Relaxed crystal structures

K3SbS4 (Cmc21), relaxed in PBE:
{"group": "Cmc2_1", "cell": {"a": 10.915, "b": 11.539, "c": 7.821}, "sites": [["K", "4a", 0, 0.3048, 0.98], ["K", "8b", 0.2808, 0.4632, 0.4851], ["Sb", "4a", 0, 0.2424, 0.4814], ["S", "8b", 0.1771, 0.2258, 0.6544], ["S", "4a", 0, 0.4258, 0.3434], ["S", "4a", 0, 0.0928, 0.2728]]}

Li3SbS4 (Pmn21), relaxed in PBE:
{"group": "Pmn2_1", "cell": {"a": 8.032, "b": 6.9, "c": 6.465}, "sites": [["Li", "4b", 0.2461, 0.3256, 0], ["Li", "2a", 0, 0.1539, 0.4947], ["Sb", "2a", 0, 0.8277, 0.0026], ["S", "4b", 0.2412, 0.6661, 0.8812], ["S", "2a", 0, 0.1504, 0.8788], ["S", "2a", 0, 0.8194, 0.3695]]}

Rb3SbS4 (Cmc21), relaxed in PBE:
{"group": "Cmc2_1", "cell": {"a": 11.281, "b": 12.109, "c": 8.104}, "sites": [["Rb", "4a", 0, 0.3125, 0.98], ["Rb", "8b", 0.2847, 0.4577, 0.4859], ["Sb", "4a", 0, 0.2399, 0.483], ["S", "8b", 0.1717, 0.2213, 0.6489], ["S", "4a", 0, 0.4173, 0.3577], ["S", "4a", 0, 0.1011, 0.2758]]}

Cs2LiSbS4 (C2), relaxed in PBE:
{"group": "C2", "cell": {"a": 7.881, "b": 12.394, "c": 6.154, "beta": 112.69}, "sites": [["Cs", "2a", 0, 0.36, 0], ["Cs", "2b", 0, 0.6462, 0.5], ["Li", "2b", 0, 0.0089, 0.5], ["Sb", "2a", 0, -0.0018, 0], ["S", "4c", 0.1883, 0.1066, 0.8697], ["S", "4c", 0.1856, 0.8976, 0.3322]]}

Cs2LiSbS4 (Fddd), relaxed in PBE:
{"group": "Fddd", "origin": 1, "cell": {"a": 6.084, "b": 14.428, "c": 25.359}, "sites": [["Sb", "8a", 0, 0, 0], ["Li", "8b", 0, 0, 0.5], ["Cs", "16g", 0, 0, 0.322], ["S", "32h", 0.2346, 0.0953, 0.0504]]}

SbPS4 (I41), relaxed in PBE:
{"group": "I4_1", "cell": {"a": 6.626, "c": 17.635}, "sites": [["P", "4a", 0, 0, 0], ["Sb", "4a", 0, 0, 0.1829], ["S", "8b", 0.2082, 0.1398, 0.0739], ["S", "8b", 0.1411, 0.7852, 0.9376]]}

KSbSiS4 (P21), relaxed in PBE:
{"group": "P2_1", "cell": {"a": 6.568, "b": 7.203, "c": 8.726, "beta": 106.01}, "sites": [["K", "2a", 0.2777, 0.75, 0.0637], ["Sb", "2a", 0.7604, 0.3842, 0.4434], ["Si", "2a", 0.2087, 0.2556, 0.3112], ["S", "2a", 0.024, 1.0159, 0.2458], ["S", "2a", 0.0063, 0.4968, 0.2816], ["S", "2a", 0.3774, 0.2116, 0.5609], ["S", "2a", 0.4349, 0.319, 0.1832]]}

CsSbSiS4 (P21), relaxed in PBE:
{"group": "P2_1", "cell": {"a": 6.563, "b": 7.18, "c": 9.543, "beta": 109.21}, "sites": [["Cs", "2a", 0.3038, 0.75, 0.0699], ["Sb", "2a", 0.7618, 0.3326, 0.4501], ["Si", "2a", 0.1948, 0.2079, 0.3257], ["S", "2a", -0.0033, -0.0308, 0.2703], ["S", "2a", -0.0033, 0.4535, 0.3032], ["S", "2a", 0.388, 0.1583, 0.5561], ["S", "2a", 0.4049, 0.2595, 0.2009]]}

RbSbSiS4 (P21), relaxed in PBE:
{"group": "P2_1", "cell": {"a": 6.57, "b": 7.138, "c": 9.084, "beta": 107.56}, "sites": [["Rb", "2a", 0.2914, 0.75, 0.0675], ["Sb", "2a", 0.7619, 0.3522, 0.4459], ["Si", "2a", 0.2024, 0.2284, 0.3187], ["S", "2a", 0.0077, 0.9892, 0.2597], ["S", "2a", 0.0027, 0.4738, 0.2921], ["S", "2a", 0.3843, 0.181, 0.5592], ["S", "2a", 0.4205, 0.2816, 0.1907]]}

CsGeSbS4 (P21), relaxed in PBE:
{"group": "P2_1", "cell": {"a": 6.691, "b": 7.258, "c": 9.64, "beta": 109.75}, "sites": [["Cs", "2a", 0.3085, 0.75, 0.0686], ["Sb", "2a", 0.7601, 0.3253, 0.448], ["Ge", "2a", 0.1959, 0.2025, 0.3243], ["S", "2a", 0.9987, 0.9525, 0.2676], ["S", "2a", 0.9866, 0.4525, 0.3048], ["S", "2a", 0.3995, 0.1414, 0.5614], ["S", "2a", 0.4121, 0.262, 0.1975]]}

Cs2Si2S5 (P-43m), relaxed in PBE:
{"group": "P-43m", "cell": {"a": 8.647}, "sites": [["Cs", "4e", 0.7036, 0.7036, 0.7036], ["Si", "4e", 0.1453, 0.1453, 0.1453], ["S", "4e", 0.2826, 0.2826, 0.2826], ["S", "6f", 0.2914, 0, 0]]}

CsSbP2S6 (P21), relaxed in PBE:
{"group": "P2_1", "cell": {"a": 7.034, "b": 8.169, "c": 10.424, "beta": 93.1}, "sites": [["Cs", "2a", 0.2147, 0, 0.0141], ["Sb", "2a", 0.3169, 0.7149, 0.4838], ["P", "2a", 0.1976, 0.3137, 0.3447], ["P", "2a", 0.2796, 0.5255, 0.2176], ["S", "2a", 0.0597, 0.7342, 0.7205], ["S", "2a", 0.0814, 0.6978, 0.2573], ["S", "2a", 0.1997, 0.4237, 0.5268], ["S", "2a", 0.2938, 0.4547, 0.0366], ["S", "2a", 0.4004, 0.1311, 0.3393], ["S", "2a", 0.4671, 0.1001, 0.6884]]}

Tl3SbS3 (R3m), relaxed in PBE:
{"group": "R3m", "cell": {"a": 9.801, "c": 7.681}, "sites": [["Tl", "9b", 0.2024, 0.7976, 0.27], ["Sb", "3a", 0, 0, 0.0528], ["S", "9b", 0.205, 0.795, 0.8705]]}
